Relaxed structures from a DFT study of these cases:
- the reaction Pb* + 2 F* → Pb vacancy + PbF2(g) at a top Pb atom (originally bonded to 7 F) on β-PbF2(111)
- the reaction Pb* + 2 F* + 2 Hhfac(g) → Pb vacancy + Pb(hfac)2(g) + 2 HF(g) at a top Pb atom (originally bonded to 7 F) on β-PbF2(111)
- the etch reaction PbF2(s) + 2 Hhfac(g) → Pb(hfac)2(g) + 2 HF(g) of bulk PbF2 (Fm-3m)
- a top Pb atom (originally bonded to 7 F) carrying 1 hfac (the surface has 1 F fewer) on β-PbF2(111)

They can include metastable forms and reference structures, such as a clean host or a free molecule. Learned potentials proposed many of the starting structures, and made any amorphous part.

A slab (C10F64H2O4Pb27), relaxed in r2SCAN+rVV10 with the first 18 atoms held:
107
Lattice="12.4969 0 0 6.2484 10.8226 0 0 0 27.5" pbc="T T F"
F 4.166 0.001 6.001
F 8.331 0.001 6
F 12.496 0.004 6
F 2.083 3.609 6.001
F 6.249 3.609 6
F 10.413 3.61 6.001
F 4.167 7.217 6
F 8.331 7.219 6
F 12.497 7.216 6.001
Pb 4.162 2.405 6.655
Pb 8.329 2.406 6.654
Pb 12.493 2.402 6.655
Pb 6.244 6.012 6.654
Pb 10.411 6.012 6.655
Pb 14.575 6.012 6.655
Pb 8.329 9.618 6.656
Pb 12.495 9.621 6.655
Pb 16.66 9.619 6.654
F 2.078 1.205 7.537
F 6.258 1.206 7.546
F 10.414 8.411 7.534
F 14.593 8.417 7.532
F 10.414 1.208 7.634
F 4.162 4.827 7.628
F 8.329 4.815 7.563
F 12.495 4.811 7.553
F 6.238 8.413 7.558
F 12.448 9.607 9.049
F 4.176 2.422 9.074
F 8.319 2.419 9.115
F 12.496 2.398 9.12
F 6.218 5.975 9.089
F 10.406 6.047 9.061
F 14.588 5.989 9.092
F 8.378 9.593 9.056
F 16.668 9.663 9.126
Pb 2.098 1.198 9.977
Pb 6.242 1.214 9.981
Pb 8.306 4.816 9.988
Pb 12.505 4.819 9.982
Pb 6.229 8.396 9.989
Pb 10.418 8.408 9.955
Pb 14.592 8.408 9.972
Pb 4.153 4.849 10.103
Pb 10.442 1.187 10.229
F 16.641 7.313 10.699
F 14.444 3.514 10.813
F 6.427 10.73 10.83
F 6.396 3.493 10.875
F 10.396 3.894 10.946
F 14.386 10.735 10.881
F 8.401 7.244 10.966
F 12.447 7.239 10.95
F 10.44 10.75 11.018
F 5.643 5.618 12.18
F 16.677 10.343 12.186
F 8.948 2.071 12.329
F 11.906 2.091 12.302
F 4.149 3.093 12.341
F 15.086 5.642 12.311
F 2.113 1.128 12.531
F 14.552 8.495 12.491
F 6.291 1.174 12.599
F 8.332 4.798 12.625
F 12.442 4.803 12.571
F 6.285 8.47 12.551
F 10.471 8.493 12.584
Pb 14.518 3.57 13.131
Pb 6.233 3.665 13.161
Pb 10.421 3.689 13.244
Pb 16.652 7.226 13.231
Pb 6.288 10.742 13.24
Pb 14.554 10.773 13.215
Pb 12.518 7.247 13.344
Pb 10.435 10.75 13.343
Pb 8.38 7.258 13.363
F 10.44 6.123 13.907
F 8.432 9.582 13.978
F 12.456 9.562 14.017
O 3.94 4.766 14.692
O 6.206 6.413 14.931
O 16.969 9.37 14.933
O 14.794 7.411 15.232
F 10.452 1.259 15.676
C 3.984 4.852 15.943
C 16.444 9.758 16.001
C 5.954 6.279 16.147
C 14.619 8.116 16.242
F 3.046 2.718 16.312
F 14.172 4.394 16.255
F 12.449 7.14 16.426
C 10.794 0.251 16.539
F 12.131 0.214 16.56
C 2.905 4.019 16.661
C 4.896 5.562 16.725
F 8.185 6.904 16.651
C 15.359 9.223 16.693
C 6.919 7.024 17.091
C 13.445 7.679 17.149
F 6.621 8.335 17.103
H 15.043 9.707 17.604
F 10.368 0.612 17.749
H 4.803 5.534 17.799
F 12.924 8.68 17.87
F 2.939 4.089 17.989
F 13.872 6.736 18.01
F 6.882 6.584 18.354

A slab (C10F64H2O4Pb27), relaxed in r2SCAN+rVV10 with the first 18 atoms held:
107
Lattice="12.4969 0 0 6.2484 10.8226 0 0 0 27.5" pbc="T T F"
F 4.166 0.001 6.001
F 8.331 0.001 6
F 12.496 0.004 6
F 2.083 3.609 6.001
F 6.249 3.609 6
F 10.413 3.61 6.001
F 4.167 7.217 6
F 8.331 7.219 6
F 12.497 7.216 6.001
Pb 4.162 2.405 6.655
Pb 8.329 2.406 6.654
Pb 12.493 2.402 6.655
Pb 6.244 6.012 6.654
Pb 10.411 6.012 6.655
Pb 14.575 6.012 6.655
Pb 8.329 9.618 6.656
Pb 12.495 9.621 6.655
Pb 16.66 9.619 6.654
F 2.076 1.208 7.531
F 6.25 1.204 7.537
F 10.412 1.207 7.548
F 6.241 8.41 7.521
F 10.415 8.408 7.549
F 4.163 4.823 7.561
F 8.335 4.812 7.637
F 12.501 4.817 7.565
F 14.59 8.417 7.63
F 8.343 9.666 9.049
F 4.121 2.385 9.056
F 8.317 2.413 9.12
F 12.527 2.393 9.059
F 6.27 5.984 9.122
F 10.422 6.009 9.123
F 14.566 6.065 9.092
F 12.515 9.598 9.082
F 16.637 9.62 9.087
Pb 2.07 1.203 9.951
Pb 6.236 1.194 9.979
Pb 10.416 1.192 9.978
Pb 4.153 4.837 9.991
Pb 12.51 4.836 9.993
Pb 6.239 8.417 9.958
Pb 10.433 8.405 9.992
Pb 14.599 8.413 10.101
Pb 8.3 4.794 10.233
F 8.323 0.159 10.816
F 6.06 3.498 10.844
F 4.281 7.184 10.753
F 0.037 0.022 10.912
F 10.661 3.485 10.939
F 12.345 7.15 10.865
F 8.343 7.421 10.88
F 4.092 0.011 11.008
F 2.072 3.535 10.962
F 6.843 5.645 12.211
F 14.556 6.74 12.186
F 8.345 3.077 12.306
F 9.794 5.638 12.312
F 13.115 9.29 12.334
F 16.106 9.379 12.355
F 6.172 1.202 12.527
F 6.314 8.385 12.476
F 2.105 1.098 12.568
F 10.427 1.267 12.559
F 4.183 4.776 12.568
F 12.485 4.816 12.621
F 10.346 8.393 12.59
Pb 8.316 0.085 13.139
Pb 6.143 3.608 13.247
Pb 10.475 3.563 13.24
Pb 4.214 7.232 13.205
Pb 12.596 7.199 13.194
Pb 8.305 7.258 13.217
Pb 4.08 0.004 13.33
Pb 6.253 10.789 13.327
Pb 2.084 3.546 13.358
F 4.083 2.322 13.909
F 12.573 2.328 13.913
F 8.286 9.674 14.01
O 14.533 8.679 14.731
O 5.771 5.829 15.002
O 14.621 5.854 14.955
O 5.455 8.75 15.181
F 8.243 4.572 15.688
C 14.871 8.583 15.938
C 6.463 6.087 16.013
C 15.053 6.147 16.087
F 15.887 10.728 16.097
C 6.198 8.537 16.155
F 0.234 0.089 16.286
F 3.316 3.898 16.251
F 6.451 3.781 16.618
C 7.229 4.867 16.564
C 6.703 7.313 16.629
F 13.777 10.581 16.562
C 15.17 7.426 16.654
C 14.957 9.934 16.674
C 2.965 4.96 16.988
C 6.595 9.775 16.995
H 7.337 7.332 17.503
F 7.849 9.711 17.46
H 15.517 7.516 17.673
F 14.423 4.594 17.761
F 7.787 5.043 17.76
F 3.992 5.254 17.8
F 15.251 9.838 17.969
F 5.772 9.883 18.055

A slab (C10F64H2O4Pb27), relaxed in r2SCAN+rVV10 with the first 18 atoms held:
107
Lattice="12.4969 0 0 6.2484 10.8226 0 0 0 27.5" pbc="T T F"
F 4.166 0.001 6.001
F 8.331 0.001 6
F 12.496 0.004 6
F 2.083 3.609 6.001
F 6.249 3.609 6
F 10.413 3.61 6.001
F 4.167 7.217 6
F 8.331 7.219 6
F 12.497 7.216 6.001
Pb 4.162 2.405 6.655
Pb 8.329 2.406 6.654
Pb 12.493 2.402 6.655
Pb 6.244 6.012 6.654
Pb 10.411 6.012 6.655
Pb 14.575 6.012 6.655
Pb 8.329 9.618 6.656
Pb 12.495 9.621 6.655
Pb 16.66 9.619 6.654
F 2.079 1.206 7.53
F 6.242 8.415 7.532
F 6.255 1.205 7.553
F 10.406 1.204 7.559
F 4.165 4.826 7.564
F 8.332 4.811 7.566
F 12.492 4.817 7.558
F 10.413 8.413 7.551
F 14.6 8.408 7.636
F 4.131 2.38 9.065
F 8.329 2.429 9.093
F 12.527 2.396 9.071
F 6.278 5.989 9.105
F 10.402 6.006 9.084
F 14.543 5.971 9.14
F 12.476 9.626 9.091
F 8.358 9.667 9.062
F 16.687 9.654 9.137
Pb 2.08 1.205 9.94
Pb 6.248 1.176 9.989
Pb 10.405 1.185 10.021
Pb 4.15 4.828 10.028
Pb 8.316 4.812 10.024
Pb 12.5 4.804 10.003
Pb 6.233 8.426 9.988
Pb 10.435 8.451 9.977
Pb 14.621 8.41 10.231
F 4.297 7.156 10.697
F 8.341 0.215 10.836
F 4.099 0.043 10.922
F 6.266 3.557 10.936
F 12.268 7.071 10.869
F 6.297 10.821 10.913
F 2.092 3.565 10.996
F 10.354 3.649 11.029
F 8.415 7.223 10.968
F 13.082 9.274 12.146
F 14.594 6.731 12.218
F 16.117 9.286 12.258
F 10.391 1.254 12.541
F 4.287 4.854 12.539
F 6.27 8.265 12.451
F 6.241 1.202 12.565
F 2.026 1.285 12.554
F 12.502 4.804 12.56
F 8.158 4.894 12.581
F 10.389 8.409 12.574
Pb 12.476 7.202 13.19
Pb 12.479 0.005 13.314
Pb 4.11 0.061 13.329
Pb 2.047 3.547 13.332
Pb 4.22 7.264 13.283
Pb 14.514 10.804 13.277
Pb 6.244 3.53 13.385
Pb 10.371 3.587 13.406
Pb 8.432 7.272 13.351
F 10.392 6.023 13.826
F 8.301 2.411 13.94
F 8.282 9.727 13.888
F 4.068 2.368 13.982
F 12.561 2.366 13.988
O 6.115 5.934 14.889
O 14.791 8.381 14.912
O 12.379 9.955 14.981
O 5.553 8.829 15.171
F 15.192 5.781 15.689
F 8.551 4.756 15.952
C 6.683 6.193 15.978
C 14.279 7.944 15.967
C 12.212 9.27 16.009
F 9.99 8.485 16.079
C 6.295 8.63 16.148
F 0.457 0.16 16.25
F 6.648 3.875 16.512
F 10.289 10.601 16.458
C 7.395 4.986 16.622
C 15.05 6.775 16.613
C 6.844 7.422 16.613
C 13.082 8.328 16.576
C 10.817 9.387 16.663
F 16.282 7.15 16.969
C 6.591 9.877 17.013
H 7.424 7.449 17.523
H 12.779 7.83 17.484
F 14.455 6.237 17.678
F 7.71 9.776 17.741
F 7.703 5.147 17.91
F 18.066 10.086 17.861
F 10.814 9.147 17.976

A molecule (C10F12H2O4Pb), relaxed in r2SCAN+rVV10:
29
C10F12H2O4Pb
Pb -2.341 -1.379 0.561
O -2.494 0.876 1.293
C -1.532 1.67 1.386
C -1.945 3.153 1.319
F -2.717 3.456 2.373
F -2.651 3.382 0.208
F -0.897 3.988 1.324
C -0.177 1.368 1.572
C 0.282 0.067 1.726
C 1.761 -0.159 2.083
F 1.856 -0.724 3.294
F 2.474 0.974 2.097
F 2.328 -0.99 1.195
O -0.358 -1.019 1.627
H 0.53 2.177 1.65
O -0.765 -2.796 -0.514
C 0.277 -2.409 -1.088
C 1.369 -3.492 -1.182
F 1.657 -3.958 0.037
F 2.506 -3.043 -1.732
F 0.929 -4.517 -1.926
C 0.535 -1.157 -1.66
C -0.414 -0.144 -1.695
C -0.097 1.14 -2.48
F 1.152 1.164 -2.961
F -0.941 1.261 -3.514
F -0.255 2.213 -1.691
O -1.562 -0.112 -1.168
H 1.487 -0.99 -2.136
